Relaxed structures from a DFT study of Cl on S's site in free-standing monolayer SnS (puckered)

They can include metastable forms and reference structures, such as a clean host or a free molecule. Learned potentials proposed many of the starting structures, and made any amorphous part.

A slab (ClS49Sn50, charge -2, net moment 1 μB), relaxed in r2SCAN+rVV10:
100
Lattice="19.7938 0 0 0 21.7673 0 0 0 19" pbc="T T F"
Sn 11.846 13.005 7.33
Sn 15.829 12.991 7.34
Sn 11.904 17.363 7.349
Sn 0.012 13.007 7.42
Sn 7.89 13.032 7.397
Sn 7.933 17.436 7.442
Sn 15.868 17.392 7.443
Sn 3.97 13.046 7.454
Sn 11.821 8.576 7.648
Sn 15.814 8.617 7.627
Sn 19.789 8.646 7.645
Sn 0.022 17.448 7.56
Sn 3.954 17.504 7.593
Sn 7.883 8.553 7.726
S 9.929 15.615 7.714
S 13.941 15.606 7.722
Sn 3.933 8.597 7.755
S 13.846 11.275 7.808
S 5.897 15.718 7.846
S 17.845 15.663 7.822
Sn 11.889 21.765 7.834
S 1.999 11.307 7.928
S 5.928 11.297 7.919
S 9.853 11.297 7.853
S 17.832 11.275 7.868
S 1.982 15.692 7.892
Sn 7.961 21.676 7.88
Sn 15.861 0.084 7.965
S 9.98 19.909 7.978
Sn 11.829 4.267 8.124
Sn 15.875 4.322 8.074
S 13.892 20.046 8.066
Sn 0.059 0.134 8.174
Sn 4.009 0.051 8.181
Sn 3.935 4.134 8.193
S 13.82 6.916 8.221
S 17.821 6.966 8.23
S 5.971 19.941 8.181
S 17.887 20.131 8.203
Sn 7.791 4.194 8.276
S 9.869 6.871 8.29
S 1.933 6.957 8.324
S 1.952 20.079 8.311
Sn 0.082 4.198 8.394
S 5.902 6.897 8.373
S 9.841 2.553 8.611
S 13.895 2.622 8.58
S 17.752 2.6 8.838
S 5.848 2.541 8.996
S 2.087 2.585 9.2
S 11.884 13.503 9.814
S 15.838 13.472 9.836
S 19.785 13.502 9.922
S 7.92 13.562 9.884
S 8.022 17.641 9.948
S 11.947 17.62 9.857
S 3.973 13.537 9.956
S 15.842 17.719 9.975
S 11.852 9.295 10.089
S 15.793 9.294 10.078
S 19.781 9.309 10.116
S 3.946 17.74 10.14
S 19.753 17.693 10.092
S 3.958 9.303 10.206
S 7.915 9.27 10.172
Sn 13.82 15.25 10.273
Sn 9.889 15.368 10.283
S 11.888 0.165 10.385
Sn 9.897 11.061 10.415
Sn 13.821 11.076 10.374
Sn 17.765 11.052 10.427
Sn 17.79 15.224 10.355
Sn 1.976 15.254 10.414
Sn 5.971 15.316 10.38
S 8.092 21.681 10.401
S 15.743 0.084 10.529
S 15.829 5.06 10.534
Sn 1.968 11.059 10.484
Sn 5.945 11.059 10.474
Sn 13.808 19.397 10.546
Sn 9.879 19.482 10.533
S 11.888 4.889 10.597
S 3.885 5.158 10.595
Cl 19.766 0.186 10.697
S 7.924 4.944 10.717
Sn 17.763 19.415 10.661
Sn 5.934 19.567 10.748
S 4.124 21.578 10.702
S 19.718 5.082 10.752
Sn 13.803 6.735 10.789
Sn 17.766 6.855 10.807
Sn 1.985 19.404 10.779
Sn 9.927 6.651 10.863
Sn 6.032 6.779 10.929
Sn 1.863 6.877 10.901
Sn 9.858 1.733 11.028
Sn 13.948 2.022 11.051
Sn 17.119 2.272 11.277
Sn 5.476 1.918 11.483
Sn 2.728 3.011 11.67

A slab (ClS49Sn50, charge -2, net moment 1 μB), relaxed in rev-vdW-DF2:
100
Lattice="20.2639 0 0 0 21.2164 0 0 0 19" pbc="T T F"
Sn 12.17 12.75 7.632
Sn 16.177 12.745 7.619
Sn 20.219 8.517 7.72
Sn 4.044 12.783 7.701
Sn 8.13 12.754 7.685
Sn 20.227 12.758 7.67
Sn 8.138 17.02 7.717
Sn 12.184 17.009 7.683
Sn 16.214 17.014 7.717
Sn 4.024 8.514 7.81
Sn 8.074 8.479 7.797
Sn 12.132 8.462 7.79
Sn 16.206 8.48 7.75
Sn 4.066 17.037 7.806
Sn 20.258 17.045 7.799
Sn 12.153 0.064 7.903
Sn 16.224 0.167 7.975
Sn 4.061 4.165 7.991
Sn 12.056 4.264 7.979
Sn 16.21 4.301 7.961
S 14.195 10.912 8.016
S 18.22 10.957 8.047
S 10.216 15.167 8.007
S 14.252 15.19 8.011
Sn 8.121 21.167 7.952
Sn 4.098 0.038 8.127
Sn 0.06 0.114 8.084
Sn 0.153 4.238 8.137
Sn 7.973 4.2 8.121
S 10.157 10.922 8.052
S 2.01 10.987 8.072
S 6.084 10.999 8.086
S 2.004 15.231 8.103
S 6.076 15.211 8.076
S 18.229 15.232 8.06
S 14.208 6.616 8.202
S 18.247 6.675 8.194
S 10.188 19.385 8.15
S 14.217 19.547 8.203
S 14.143 2.513 8.33
S 6.047 6.744 8.316
S 10.09 6.701 8.25
S 1.983 6.803 8.256
S 6.138 19.326 8.266
S 18.288 19.584 8.27
S 10.035 2.46 8.418
S 18.332 2.482 8.413
S 2.01 19.464 8.356
S 5.972 2.456 8.731
S 2.199 2.456 8.834
S 8.153 13.095 10.244
S 12.206 13.059 10.185
S 16.203 13.067 10.181
S 20.227 13.091 10.235
S 12.242 17.235 10.244
S 8.109 8.938 10.346
S 12.197 8.861 10.333
S 16.195 8.887 10.289
S 20.213 8.944 10.276
S 4.047 13.102 10.271
S 8.224 17.149 10.274
S 16.211 17.31 10.295
S 4.04 8.98 10.356
S 4.045 17.205 10.398
S 20.204 17.252 10.378
S 8.197 0.042 10.513
S 12.119 0.316 10.492
S 16.256 4.594 10.538
S 12.116 4.665 10.533
S 3.967 4.974 10.491
S 16.178 0.453 10.557
S 8.066 4.71 10.648
S 0.009 4.765 10.637
Sn 10.159 10.721 10.64
Sn 14.192 10.725 10.613
Sn 18.177 10.729 10.639
Sn 6.113 14.907 10.649
Sn 14.158 14.876 10.598
Sn 18.21 14.872 10.636
Sn 10.143 14.955 10.603
Cl 0.023 0.313 10.695
Sn 1.988 10.757 10.656
Sn 6.074 10.767 10.672
Sn 2.009 14.886 10.671
Sn 10.059 19.094 10.747
Sn 14.138 19.057 10.74
S 4.208 21.077 10.693
Sn 10.081 6.47 10.849
Sn 14.108 6.48 10.78
Sn 18.26 6.543 10.791
Sn 18.2 19.041 10.802
Sn 14.076 2.155 10.891
Sn 6.129 6.609 10.902
Sn 1.945 6.693 10.865
Sn 2.092 18.995 10.899
Sn 6.073 19.102 10.875
Sn 9.98 1.985 10.955
Sn 18.039 2.409 10.955
Sn 5.657 2.047 11.292
Sn 2.729 2.728 11.381
